Relaxed structures: Pm-3m ZrRu(110) on Im-3m W(110)

1 cell of ZrRu(110) on 2 of W(110), with [001] along [001]; the film is strained by −2.9% and −2.9% in the plane and +2.6% along its normal. The learned potential PET-MAD placed the film on the substrate, for up to three pairs of terminations. DFT then relaxed up to 6 Å on each side of the interface, with the rest of the substrate held and the rest of the film rigid, and the same atoms of each slab alone.

The interface (5 Ru, 12 W and 5 Zr atoms), relaxed in r2SCAN+rVV10:
22
Lattice="1.8238 2.5792 0 -3.6475 2.5792 0 0 0 36" pbc="T T F"
W -1.823 1.292 6.54
W 0.913 1.292 6.54
W 0.001 0.001 8.691
W -0.911 2.58 8.691
W -1.824 1.29 10.919
W 0.912 1.29 10.919
W -0.001 0 13.136
W -0.913 2.58 13.169
W -1.825 1.291 15.373
W 0.91 1.29 15.408
W -0.002 0.001 17.58
W -0.914 2.581 17.634
Ru -1.827 1.292 19.888
Zr 0.909 1.292 19.956
Ru -0.003 0.002 22.297
Zr -0.915 2.582 22.305
Ru -1.827 1.292 24.647
Zr 0.909 1.292 24.647
Zr -0.913 2.583 27.046
Ru 1.822 2.579 27.016
Ru -1.823 1.292 29.164
Zr 0.912 1.298 29.459

The strained slab of Pm-3m ZrRu(110) alone (5 Ru and 5 Zr atoms), relaxed in r2SCAN+rVV10:
10
Lattice="1.8238 2.5792 0 -3.6475 2.5792 0 0 0 23.04" pbc="T T F"
Zr 0.906 1.294 6.735
Ru -1.83 1.294 6.993
Zr -0.918 2.584 9.148
Ru -0.006 0.004 9.18
Ru -1.83 1.294 11.518
Zr 0.906 1.294 11.518
Zr -0.915 2.586 13.917
Ru 1.819 2.582 13.887
Ru -1.826 1.294 16.035
Zr 0.909 1.301 16.33
